Relaxed structures from a DFT study of these cases:
- a 2-atom Mg cluster on bare α-Al2O3(0001)
- a single Mg adatom on bare α-Al2O3(0001)
- a 3-atom Mg cluster on bare α-Al2O3(0001)
- a 4-atom Mg cluster on bare α-Al2O3(0001)
- a 5-atom Mg cluster on bare α-Al2O3(0001)
- a 6-atom Mg cluster on bare α-Al2O3(0001)

They can include metastable forms and reference structures, such as a clean host or a free molecule. Learned potentials proposed many of the starting structures, and made any amorphous part.

A slab (Al56Mg2O84), relaxed in PBEsol with the first 35 atoms held:
142
Lattice="12.5758 0 0 -6.2879 10.891 0 0 0 25.3" pbc="T T F"
Al 0.001 0 2
Al 8.085 1.556 2
Al 3.594 3.112 2
Al -0.897 4.668 2
Al 7.187 6.224 2
Al 2.696 7.78 2
Al -1.796 9.336 2
O 11.002 0.59 2.137
O 1.299 1.069 2.137
O 3.871 1.453 2.137
O 6.511 2.146 2.137
O 9.383 2.625 2.137
O -0.621 3.009 2.137
O 2.019 3.702 2.137
O 4.892 4.181 2.137
O 7.464 4.565 2.137
O -2.472 5.258 2.137
O 0.401 5.737 2.137
O 2.972 6.121 2.137
O 5.612 6.814 2.137
O -4.091 7.293 2.137
O -1.519 7.677 2.137
O 1.121 8.369 2.137
O 3.994 8.848 2.137
O 6.565 9.233 2.137
O -3.37 9.925 2.137
O -0.498 10.404 2.137
O 2.074 10.789 2.137
Al 5.39 1.038 3.002
Al 0.899 2.593 3.002
Al 8.984 4.149 3.002
Al 4.492 5.705 3.002
Al 0.001 7.261 3.002
Al -4.49 8.817 3.002
Al 3.594 10.373 3.002
Al 2.699 0.52 3.297
Al 10.784 2.081 3.298
Al 6.287 3.635 3.3
Al 1.796 5.178 3.292
Al -2.694 6.742 3.3
Al 5.397 8.293 3.292
Al 0.889 9.857 3.288
O 4.28 0.063 4.28
O 6.813 0.557 4.301
O 9.589 0.934 4.295
O -0.231 1.603 4.31
O 2.291 2.113 4.285
O 5.113 2.486 4.286
O 7.87 3.19 4.287
O 10.384 3.672 4.297
O 0.606 4.035 4.285
O 3.377 4.738 4.29
O 5.893 5.239 4.296
O 8.698 5.608 4.301
O -1.118 6.282 4.296
O 1.387 6.768 4.269
O 4.208 7.178 4.296
O 6.971 7.848 4.292
O -3.093 8.337 4.287
O -0.281 8.707 4.281
O 2.49 9.394 4.285
O 4.998 9.899 4.3
O -4.773 10.268 4.29
Al 2.665 7.745 5.128
Al 8.081 1.598 5.194
Al 3.594 3.11 5.187
Al -0.892 4.662 5.203
Al 7.186 6.236 5.204
Al -1.797 9.333 5.174
Al -6.258 10.878 5.214
Al 3.604 10.375 5.503
Al 5.383 1.051 5.626
Al 0.895 2.592 5.605
Al 8.987 4.171 5.613
Al 4.507 5.698 5.639
Al -0.027 7.242 5.622
Al -4.481 8.816 5.61
O 1.313 8.261 6.439
O -0.676 10.29 6.443
O 8.431 0.05 6.541
O 1.096 0.971 6.508
O 3.86 1.67 6.463
O 6.718 2.011 6.501
O 9.195 2.543 6.498
O -0.61 3.214 6.516
O 2.186 3.592 6.492
O 4.721 4.059 6.47
O 7.472 4.777 6.514
O -2.288 5.159 6.518
O 0.232 5.628 6.485
O 2.97 6.364 6.452
O 5.786 6.727 6.509
O 8.304 7.211 6.521
O -1.516 7.903 6.489
O 6.586 9.44 6.507
O -3.192 9.82 6.494
O 11.099 0.438 6.568
O 3.809 8.842 6.588
Al 0.857 9.834 7.348
Al 2.734 0.53 7.51
Al 6.267 3.629 7.53
Al 1.817 5.181 7.489
Al -2.663 6.762 7.529
Al 10.769 2.11 7.551
Al 5.413 8.278 7.57
Al 2.675 7.76 7.686
Al 8.059 1.574 7.819
Al 3.626 3.111 7.779
Al -0.874 4.713 7.806
Al 7.176 6.214 7.802
Al -1.784 9.351 7.771
Al -6.259 10.881 7.838
Al 3.627 10.383 8.141
O 9.59 1.124 8.627
O 5.13 2.662 8.647
O 3.224 4.663 8.594
O -0.23 8.906 8.627
O 5.162 9.767 8.648
O -2.147 10.885 8.607
O 6.933 0.401 8.656
O -0.397 1.534 8.66
O 2.493 2.007 8.653
Al 0.912 2.609 8.747
O 7.676 3.088 8.688
O -2.002 3.588 8.679
O 0.646 4.284 8.673
O 6.047 5.118 8.657
O 8.717 5.834 8.671
O -1.252 6.239 8.671
O 1.576 6.702 8.66
O 4.131 7.331 8.711
O 6.784 7.735 8.701
O -2.88 8.241 8.676
O 2.295 9.315 8.661
O -4.733 10.48 8.677
Al 8.984 4.166 8.787
Al -4.473 8.808 8.778
Al 5.361 1.052 9.239
Al 4.507 5.658 9.204
Al 0.003 7.263 9.269
Mg 0.874 9.845 10.098
Mg 2.621 7.298 10.395

A slab (Al56Mg2O84), relaxed in rev-vdW-DF2 with the first 35 atoms held:
142
Lattice="12.5758 0 0 -6.2879 10.891 0 0 0 25.3" pbc="T T F"
Al 0.001 0 2
Al 8.085 1.556 2
Al 3.594 3.112 2
Al -0.897 4.668 2
Al 7.187 6.224 2
Al 2.696 7.78 2
Al -1.796 9.336 2
O 11.002 0.59 2.137
O 1.299 1.069 2.137
O 3.871 1.453 2.137
O 6.511 2.146 2.137
O 9.383 2.625 2.137
O -0.621 3.009 2.137
O 2.019 3.702 2.137
O 4.892 4.181 2.137
O 7.464 4.565 2.137
O -2.472 5.258 2.137
O 0.401 5.737 2.137
O 2.972 6.121 2.137
O 5.612 6.814 2.137
O -4.091 7.293 2.137
O -1.519 7.677 2.137
O 1.121 8.369 2.137
O 3.994 8.848 2.137
O 6.565 9.233 2.137
O -3.37 9.925 2.137
O -0.498 10.404 2.137
O 2.074 10.789 2.137
Al 5.39 1.038 3.002
Al 0.899 2.593 3.002
Al 8.984 4.149 3.002
Al 4.492 5.705 3.002
Al 0.001 7.261 3.002
Al -4.49 8.817 3.002
Al 3.594 10.373 3.002
Al 2.699 0.52 3.305
Al 10.784 2.081 3.306
Al 6.287 3.635 3.307
Al 1.795 5.178 3.3
Al -2.694 6.742 3.308
Al 5.398 8.293 3.301
Al 0.889 9.858 3.296
O 4.28 0.064 4.29
O 6.815 0.557 4.311
O 9.59 0.934 4.306
O -0.232 1.602 4.321
O 2.292 2.114 4.294
O 5.111 2.488 4.295
O 7.868 3.189 4.297
O 10.384 3.67 4.305
O 0.606 4.037 4.296
O 3.377 4.738 4.298
O 5.894 5.24 4.304
O 8.699 5.608 4.309
O -1.118 6.283 4.307
O 1.388 6.769 4.28
O 4.207 7.18 4.307
O 6.971 7.846 4.302
O -3.091 8.336 4.297
O -0.282 8.709 4.292
O 2.488 9.393 4.298
O 4.998 9.898 4.311
O -4.772 10.268 4.298
Al 2.665 7.745 5.141
Al 8.082 1.598 5.206
Al 3.592 3.112 5.199
Al -0.894 4.66 5.214
Al 7.189 6.234 5.215
Al -1.799 9.334 5.188
Al -6.256 10.876 5.224
Al 3.604 10.376 5.523
Al 5.383 1.053 5.64
Al 0.895 2.591 5.627
Al 8.987 4.17 5.634
Al -0.027 7.242 5.638
Al -4.481 8.813 5.631
Al 4.508 5.699 5.652
O 1.099 0.965 6.525
O 3.859 1.669 6.483
O 6.716 2.015 6.52
O 9.195 2.539 6.514
O -0.616 3.215 6.532
O 2.188 3.596 6.506
O 4.722 4.062 6.487
O 7.467 4.776 6.528
O -2.286 5.161 6.532
O 0.234 5.63 6.509
O 2.969 6.363 6.473
O 5.784 6.73 6.529
O 8.307 7.203 6.537
O -1.517 7.9 6.511
O 1.312 8.262 6.463
O 6.583 9.439 6.523
O -3.19 9.822 6.51
O -0.675 10.293 6.463
O 8.427 0.049 6.563
O 11.1 0.442 6.59
O 3.81 8.843 6.614
Al 0.854 9.835 7.368
Al 2.734 0.529 7.528
Al 6.267 3.632 7.548
Al 1.818 5.179 7.512
Al -2.666 6.758 7.547
Al 10.768 2.112 7.566
Al 5.418 8.278 7.587
Al 2.676 7.755 7.711
Al 8.055 1.576 7.841
Al 3.623 3.114 7.8
Al -0.876 4.71 7.826
Al 7.178 6.212 7.822
Al -1.787 9.352 7.797
Al -6.254 10.883 7.856
Al 3.629 10.381 8.191
O 3.227 4.664 8.622
O -2.146 10.887 8.636
O 6.928 0.407 8.688
O 9.588 1.125 8.656
O -0.391 1.536 8.689
O 2.488 2.012 8.682
O 5.127 2.663 8.67
O 7.68 3.089 8.718
O -2.007 3.59 8.708
O 0.642 4.278 8.704
O 6.047 5.121 8.681
O 8.716 5.826 8.701
O -1.254 6.236 8.696
O 1.573 6.706 8.696
O 4.134 7.325 8.74
O 6.793 7.736 8.728
O -2.886 8.242 8.707
O -0.233 8.905 8.658
O 2.299 9.311 8.701
O 5.169 9.768 8.677
O -4.733 10.476 8.708
Al 0.912 2.609 8.863
Al 8.983 4.164 8.893
Al -4.473 8.81 8.89
Al 5.354 1.06 9.285
Al 4.51 5.654 9.253
Al -0.004 7.261 9.304
Mg 0.873 9.853 10.128
Mg 2.632 7.315 10.425

A slab (Al56Mg3O84), relaxed in r2SCAN+rVV10 with the first 35 atoms held:
143
Lattice="12.5758 0 0 -6.2879 10.891 0 0 0 25.3" pbc="T T F"
Al 0.001 0 2
Al 8.085 1.556 2
Al 3.594 3.112 2
Al -0.897 4.668 2
Al 7.187 6.224 2
Al 2.696 7.78 2
Al -1.796 9.336 2
O 11.002 0.59 2.137
O 1.299 1.069 2.137
O 3.871 1.453 2.137
O 6.511 2.146 2.137
O 9.383 2.625 2.137
O -0.621 3.009 2.137
O 2.019 3.702 2.137
O 4.892 4.181 2.137
O 7.464 4.565 2.137
O -2.472 5.258 2.137
O 0.401 5.737 2.137
O 2.972 6.121 2.137
O 5.612 6.814 2.137
O -4.091 7.293 2.137
O -1.519 7.677 2.137
O 1.121 8.369 2.137
O 3.994 8.848 2.137
O 6.565 9.233 2.137
O -3.37 9.925 2.137
O -0.498 10.404 2.137
O 2.074 10.789 2.137
Al 5.39 1.038 3.002
Al 0.899 2.593 3.002
Al 8.984 4.149 3.002
Al 4.492 5.705 3.002
Al 0.001 7.261 3.002
Al -4.49 8.817 3.002
Al 3.594 10.373 3.002
Al 2.697 0.519 3.286
Al 10.781 2.07 3.278
Al 6.285 3.627 3.283
Al 1.797 5.183 3.285
Al -2.691 6.748 3.289
Al 5.394 8.302 3.278
Al 0.894 9.856 3.286
O 4.281 0.066 4.281
O 6.781 0.561 4.273
O 9.581 0.948 4.283
O -0.217 1.625 4.262
O 2.302 2.115 4.275
O 5.1 2.507 4.29
O 7.872 3.174 4.279
O 10.385 3.687 4.286
O 0.622 4.047 4.273
O 3.391 4.731 4.283
O 5.912 5.232 4.294
O 8.703 5.599 4.288
O -1.122 6.269 4.312
O 1.412 6.769 4.308
O 4.194 7.147 4.283
O 6.965 7.832 4.282
O -3.087 8.336 4.287
O -0.289 8.7 4.292
O 2.469 9.405 4.278
O 4.986 9.893 4.258
O -4.773 10.263 4.26
Al 0.006 0.001 5.125
Al 8.053 1.546 5.183
Al 3.578 3.104 5.197
Al -0.86 4.647 5.186
Al 7.213 6.237 5.203
Al 2.686 7.802 5.181
Al -1.796 9.342 5.194
Al 8.98 4.149 5.511
Al 4.498 5.695 5.511
Al 5.382 1.04 5.603
Al 0.919 2.584 5.619
Al -0.013 7.253 5.618
Al -4.472 8.825 5.617
Al 3.571 10.379 5.602
O 11.184 0.479 6.402
O 1.106 0.944 6.433
O -0.629 3.231 6.435
O 3.796 8.728 6.423
O 6.56 9.454 6.413
O 8.361 0.137 6.47
O 3.879 1.678 6.478
O 6.685 2.037 6.471
O 9.215 2.574 6.495
O 2.207 3.599 6.451
O 4.719 4.154 6.531
O 7.534 4.748 6.517
O 0.194 5.62 6.505
O 5.75 6.694 6.498
O 8.269 7.196 6.48
O -1.529 7.874 6.505
O 1.311 8.236 6.484
O -3.188 9.835 6.469
O -0.679 10.309 6.491
O -2.397 5.07 6.63
O 3.089 6.284 6.607
Al 10.815 2.041 7.312
Al 5.387 8.356 7.316
Al 2.657 0.522 7.486
Al 6.296 3.622 7.54
Al 0.911 9.863 7.505
Al 1.77 5.124 7.561
Al -2.726 6.8 7.571
Al 12.562 -0.001 7.683
Al 8.097 1.533 7.788
Al 3.547 3.083 7.802
Al -0.868 4.633 7.827
Al 7.193 6.286 7.833
Al 2.695 7.826 7.806
Al -1.833 9.346 7.783
Al 8.998 4.202 8.195
Al 4.444 5.691 8.195
O -0.4 1.562 8.524
O 5.099 9.78 8.52
O 9.66 1.11 8.61
O 2.411 1.989 8.59
O 5.105 2.684 8.627
O 7.735 3.094 8.583
O 3.183 4.62 8.631
O 6.033 5.157 8.578
O 8.697 5.831 8.649
O 1.569 6.68 8.634
O 6.779 7.844 8.627
O -2.982 8.279 8.646
O -0.288 8.922 8.63
O 2.33 9.36 8.599
O -4.828 10.478 8.635
O -2.22 10.874 8.641
O 6.961 0.455 8.651
O 10.537 3.502 8.678
O 0.622 4.161 8.653
O -1.29 6.186 8.653
O 4.267 7.382 8.66
Al 5.38 1.032 8.815
Al -0.004 7.269 8.831
Al 0.928 2.554 9.299
Al -4.479 8.864 9.319
Al 3.57 10.363 9.328
Mg 10.848 1.98 10.03
Mg 5.426 8.413 10.037
Mg 0.75 0.096 10.769

A slab (Al56Mg3O84), relaxed in r2SCAN+rVV10 with the first 35 atoms held:
143
Lattice="12.5758 0 0 -6.2879 10.891 0 0 0 25.3" pbc="T T F"
Al 0.001 0 2
Al 8.085 1.556 2
Al 3.594 3.112 2
Al -0.897 4.668 2
Al 7.187 6.224 2
Al 2.696 7.78 2
Al -1.796 9.336 2
O 11.002 0.59 2.137
O 1.299 1.069 2.137
O 3.871 1.453 2.137
O 6.511 2.146 2.137
O 9.383 2.625 2.137
O -0.621 3.009 2.137
O 2.019 3.702 2.137
O 4.892 4.181 2.137
O 7.464 4.565 2.137
O -2.472 5.258 2.137
O 0.401 5.737 2.137
O 2.972 6.121 2.137
O 5.612 6.814 2.137
O -4.091 7.293 2.137
O -1.519 7.677 2.137
O 1.121 8.369 2.137
O 3.994 8.848 2.137
O 6.565 9.233 2.137
O -3.37 9.925 2.137
O -0.498 10.404 2.137
O 2.074 10.789 2.137
Al 5.39 1.038 3.002
Al 0.899 2.593 3.002
Al 8.984 4.149 3.002
Al 4.492 5.705 3.002
Al 0.001 7.261 3.002
Al -4.49 8.817 3.002
Al 3.594 10.373 3.002
Al 2.698 0.517 3.281
Al 10.772 2.073 3.283
Al 6.295 3.625 3.29
Al 1.796 5.194 3.276
Al -2.694 6.738 3.278
Al 5.387 8.302 3.285
Al 0.903 9.856 3.288
O 4.26 0.064 4.297
O 6.784 0.57 4.291
O 9.598 0.923 4.276
O -0.21 1.614 4.278
O 2.299 2.115 4.277
O 5.1 2.505 4.305
O 7.872 3.173 4.285
O 10.398 3.663 4.274
O 0.612 4.041 4.264
O 3.379 4.713 4.299
O 5.884 5.222 4.288
O 8.691 5.61 4.279
O -1.109 6.298 4.252
O 1.419 6.784 4.284
O 4.198 7.147 4.281
O 6.964 7.831 4.293
O -3.098 8.361 4.274
O -0.275 8.719 4.275
O 2.485 9.4 4.275
O 5.008 9.885 4.286
O -4.791 10.28 4.3
Al -0.899 4.69 5.143
Al 12.551 0.009 5.21
Al 8.097 1.547 5.201
Al 3.583 3.088 5.202
Al 7.184 6.196 5.207
Al 2.699 7.806 5.198
Al -1.773 9.338 5.179
Al 0.891 2.595 5.51
Al 4.488 5.704 5.525
Al -4.5 8.821 5.508
Al 5.41 1.051 5.62
Al 8.984 4.122 5.625
Al 0.012 7.281 5.612
Al 3.584 10.364 5.611
O 9.21 2.49 6.449
O -2.266 5.149 6.393
O 0.208 5.63 6.408
O -1.535 7.908 6.41
O 8.36 0.093 6.489
O 11.189 0.452 6.472
O 1.113 1.058 6.53
O 3.891 1.689 6.487
O 6.698 2.059 6.512
O -0.544 3.188 6.511
O 2.162 3.577 6.485
O 7.489 4.799 6.48
O 3 6.286 6.508
O 5.73 6.658 6.513
O 8.304 7.239 6.489
O 1.328 8.24 6.476
O 3.807 8.739 6.474
O 6.624 9.418 6.529
O -0.703 10.303 6.475
O 4.683 4.18 6.612
O -3.278 9.767 6.571
Al -2.648 6.714 7.333
Al 1.737 5.219 7.362
Al 10.742 2.08 7.511
Al 5.352 8.272 7.534
Al 0.9 9.833 7.513
Al 2.711 0.532 7.555
Al 6.394 3.625 7.597
Al -0.933 4.705 7.735
Al 8.103 1.587 7.803
Al 3.619 3.098 7.827
Al 7.244 6.176 7.841
Al 2.633 7.764 7.828
Al -1.738 9.296 7.798
Al 6.246 10.887 7.834
Al 0.862 2.55 8.235
Al -4.498 8.853 8.194
Al 4.52 5.665 8.255
O -2.044 3.588 8.524
O 0.642 4.244 8.547
O -1.281 6.265 8.516
O 6.976 0.45 8.641
O 9.606 1.118 8.644
O -0.44 1.53 8.612
O 2.454 2.028 8.612
O 6.086 5.105 8.647
O 8.798 5.778 8.624
O 4.185 7.309 8.596
O 6.819 7.749 8.567
O -2.942 8.19 8.612
O -0.236 8.848 8.584
O 5.135 9.758 8.645
O -4.774 10.486 8.605
O -2.165 10.846 8.631
O 5.142 2.675 8.669
O 7.806 3.13 8.67
O 3.155 4.659 8.673
O 1.494 6.628 8.671
O 2.293 9.295 8.667
Al 5.41 1.019 8.889
Al 3.578 10.363 8.88
Al 9.104 4.135 9.38
Al -0.06 7.29 9.425
Mg 1.697 5.053 10.118
Mg -2.691 6.782 10.083
Mg -0.922 4.854 11.381

A slab (Al56Mg3O84), relaxed in r2SCAN+rVV10 with the first 35 atoms held:
143
Lattice="12.5758 0 0 -6.2879 10.891 0 0 0 25.3" pbc="T T F"
Al 0.001 0 2
Al 8.085 1.556 2
Al 3.594 3.112 2
Al -0.897 4.668 2
Al 7.187 6.224 2
Al 2.696 7.78 2
Al -1.796 9.336 2
O 11.002 0.59 2.137
O 1.299 1.069 2.137
O 3.871 1.453 2.137
O 6.511 2.146 2.137
O 9.383 2.625 2.137
O -0.621 3.009 2.137
O 2.019 3.702 2.137
O 4.892 4.181 2.137
O 7.464 4.565 2.137
O -2.472 5.258 2.137
O 0.401 5.737 2.137
O 2.972 6.121 2.137
O 5.612 6.814 2.137
O -4.091 7.293 2.137
O -1.519 7.677 2.137
O 1.121 8.369 2.137
O 3.994 8.848 2.137
O 6.565 9.233 2.137
O -3.37 9.925 2.137
O -0.498 10.404 2.137
O 2.074 10.789 2.137
Al 5.39 1.038 3.002
Al 0.899 2.593 3.002
Al 8.984 4.149 3.002
Al 4.492 5.705 3.002
Al 0.001 7.261 3.002
Al -4.49 8.817 3.002
Al 3.594 10.373 3.002
Al 2.703 0.517 3.286
Al 10.776 2.08 3.276
Al 6.289 3.633 3.286
Al 1.801 5.192 3.286
Al -2.694 6.743 3.281
Al 5.386 8.293 3.285
Al 0.897 9.849 3.291
O 4.28 0.053 4.298
O 6.813 0.547 4.311
O 9.588 0.924 4.285
O -0.211 1.606 4.284
O 2.305 2.117 4.29
O 5.117 2.477 4.282
O 7.868 3.179 4.274
O 10.392 3.666 4.267
O 0.612 4.036 4.266
O 3.368 4.712 4.3
O 5.878 5.229 4.272
O 8.686 5.61 4.276
O -1.117 6.295 4.26
O 1.402 6.782 4.274
O 4.194 7.162 4.288
O 6.967 7.854 4.276
O -3.096 8.359 4.281
O -0.283 8.715 4.28
O 2.488 9.399 4.286
O 5.001 9.898 4.283
O -4.775 10.289 4.3
Al -0.896 4.691 5.148
Al 8.088 1.581 5.188
Al 3.626 3.089 5.195
Al 7.162 6.225 5.169
Al 2.677 7.77 5.204
Al -1.78 9.327 5.195
Al 6.285 10.886 5.195
Al 0.903 2.605 5.512
Al 3.59 10.355 5.53
Al 5.415 1.014 5.618
Al 8.961 4.157 5.603
Al 4.477 5.701 5.607
Al 0.011 7.264 5.627
Al -4.489 8.83 5.561
O 9.191 2.508 6.424
O 7.449 4.795 6.447
O -2.281 5.136 6.403
O 0.199 5.622 6.431
O -1.542 7.895 6.442
O 11.15 0.476 6.483
O 3.899 1.649 6.476
O 6.721 2.013 6.49
O -0.588 3.193 6.458
O 4.699 4.067 6.484
O 2.967 6.331 6.484
O 5.782 6.711 6.463
O 8.302 7.226 6.462
O 1.311 8.262 6.46
O 3.815 8.794 6.512
O 6.601 9.464 6.487
O -0.673 10.282 6.51
O 8.488 0.06 6.626
O 1.097 1.056 6.551
O 2.122 3.549 6.554
O -3.228 9.782 6.561
Al 10.741 2.127 7.348
Al -2.684 6.704 7.321
Al 2.75 0.518 7.538
Al 6.338 3.637 7.512
Al 1.754 5.232 7.521
Al 5.373 8.283 7.504
Al 0.874 9.781 7.579
Al -0.932 4.706 7.733
Al 12.565 0.012 7.804
Al 8.095 1.61 7.829
Al 3.642 3.117 7.797
Al 7.194 6.202 7.753
Al 2.634 7.748 7.818
Al -1.744 9.27 7.821
Al 0.971 2.613 8.237
Al 3.533 10.375 8.287
O 10.489 3.563 8.538
O 8.754 5.797 8.541
O -1.32 6.248 8.542
Al -4.503 8.849 8.548
O -0.403 1.597 8.602
O 2.518 1.998 8.616
O 5.157 2.679 8.639
O 7.749 3.153 8.61
O 0.576 4.245 8.58
O 3.195 4.643 8.625
O 6.06 5.126 8.627
O 1.502 6.665 8.627
O 4.201 7.348 8.621
O 6.794 7.746 8.592
O 5.127 9.805 8.579
O -4.772 10.508 8.637
O 6.981 0.451 8.656
O 9.673 1.177 8.678
O -2.935 8.182 8.706
O -0.265 8.802 8.662
O 2.286 9.28 8.651
O -2.154 10.822 8.656
Al 5.408 1.022 8.876
Al 4.487 5.705 8.856
Al 8.962 4.196 9.372
Al 0.002 7.184 9.378
Mg 10.994 2.285 10.108
Mg -2.671 6.626 10.103
Mg -0.566 4.752 11.315

A slab (Al56Mg3O84), relaxed in PBEsol with the first 35 atoms held:
143
Lattice="12.5758 0 0 -6.2879 10.891 0 0 0 25.3" pbc="T T F"
Al 0.001 0 2
Al 8.085 1.556 2
Al 3.594 3.112 2
Al -0.897 4.668 2
Al 7.187 6.224 2
Al 2.696 7.78 2
Al -1.796 9.336 2
O 11.002 0.59 2.137
O 1.299 1.069 2.137
O 3.871 1.453 2.137
O 6.511 2.146 2.137
O 9.383 2.625 2.137
O -0.621 3.009 2.137
O 2.019 3.702 2.137
O 4.892 4.181 2.137
O 7.464 4.565 2.137
O -2.472 5.258 2.137
O 0.401 5.737 2.137
O 2.972 6.121 2.137
O 5.612 6.814 2.137
O -4.091 7.293 2.137
O -1.519 7.677 2.137
O 1.121 8.369 2.137
O 3.994 8.848 2.137
O 6.565 9.233 2.137
O -3.37 9.925 2.137
O -0.498 10.404 2.137
O 2.074 10.789 2.137
Al 5.39 1.038 3.002
Al 0.899 2.593 3.002
Al 8.984 4.149 3.002
Al 4.492 5.705 3.002
Al 0.001 7.261 3.002
Al -4.49 8.817 3.002
Al 3.594 10.373 3.002
Al 2.697 0.519 3.298
Al 10.781 2.07 3.29
Al 6.285 3.627 3.295
Al 1.797 5.183 3.297
Al -2.691 6.748 3.301
Al 5.395 8.302 3.291
Al 0.894 9.856 3.298
O 4.279 0.068 4.291
O 6.779 0.559 4.283
O 9.582 0.949 4.293
O -0.218 1.629 4.272
O 2.302 2.114 4.286
O 5.102 2.508 4.301
O 7.869 3.175 4.287
O 10.385 3.684 4.294
O 0.625 4.048 4.284
O 3.389 4.733 4.292
O 5.913 5.23 4.303
O 8.706 5.6 4.296
O -1.123 6.271 4.323
O 1.411 6.767 4.319
O 4.197 7.148 4.291
O 6.964 7.833 4.293
O -3.087 8.332 4.298
O -0.286 8.701 4.303
O 2.467 9.407 4.288
O 4.984 9.89 4.268
O -4.77 10.262 4.269
Al 0.006 0.001 5.138
Al 8.053 1.545 5.197
Al 3.578 3.105 5.211
Al -0.86 4.647 5.2
Al 7.214 6.237 5.218
Al 2.687 7.802 5.195
Al -1.797 9.343 5.208
Al 8.981 4.149 5.522
Al 4.499 5.695 5.522
Al 5.381 1.04 5.616
Al 0.918 2.584 5.634
Al -0.013 7.253 5.633
Al -4.473 8.825 5.632
Al 3.572 10.379 5.617
O 11.185 0.48 6.421
O 3.795 8.727 6.443
O 6.559 9.453 6.431
O 8.361 0.137 6.489
O 1.107 0.943 6.451
O 3.879 1.677 6.501
O 6.682 2.037 6.494
O 9.213 2.577 6.515
O -0.628 3.233 6.456
O 2.208 3.6 6.472
O 7.536 4.745 6.538
O 0.197 5.622 6.529
O 5.749 6.691 6.519
O 8.269 7.195 6.501
O -1.529 7.872 6.528
O 1.309 8.237 6.507
O -3.186 9.834 6.487
O -0.678 10.312 6.514
O 4.72 4.156 6.551
O -2.397 5.07 6.648
O 3.09 6.283 6.626
Al 10.813 2.041 7.344
Al 5.388 8.355 7.348
Al 2.655 0.523 7.511
Al 0.913 9.864 7.532
Al 6.297 3.623 7.57
Al 1.772 5.123 7.59
Al -2.729 6.797 7.6
Al 6.274 10.89 7.708
Al 8.098 1.534 7.815
Al 3.547 3.087 7.83
Al 2.7 7.828 7.833
Al -1.837 9.345 7.809
Al -0.867 4.628 7.855
Al 7.195 6.285 7.862
Al 8.995 4.199 8.197
Al 4.448 5.691 8.196
O 9.66 1.114 8.642
O -0.403 1.561 8.555
O 2.416 1.987 8.628
O 7.731 3.093 8.62
O 6.036 5.153 8.614
O 2.327 9.358 8.638
O 5.102 9.779 8.551
O 6.971 0.45 8.689
O 5.106 2.694 8.665
O 10.537 3.498 8.708
O 0.624 4.165 8.694
O 3.183 4.623 8.667
O 8.7 5.829 8.687
O -1.299 6.18 8.689
O 1.579 6.675 8.669
O 4.271 7.384 8.691
O 6.776 7.842 8.665
O -2.979 8.274 8.686
O -0.288 8.934 8.665
O -4.825 10.485 8.663
O -2.232 10.869 8.678
Al 5.38 1.031 8.794
Al -0.004 7.269 8.813
Al 0.927 2.549 9.338
Al -4.481 8.87 9.356
Al 3.573 10.364 9.372
Mg 10.845 1.979 10.072
Mg 5.422 8.416 10.081
Mg 0.728 0.097 10.808
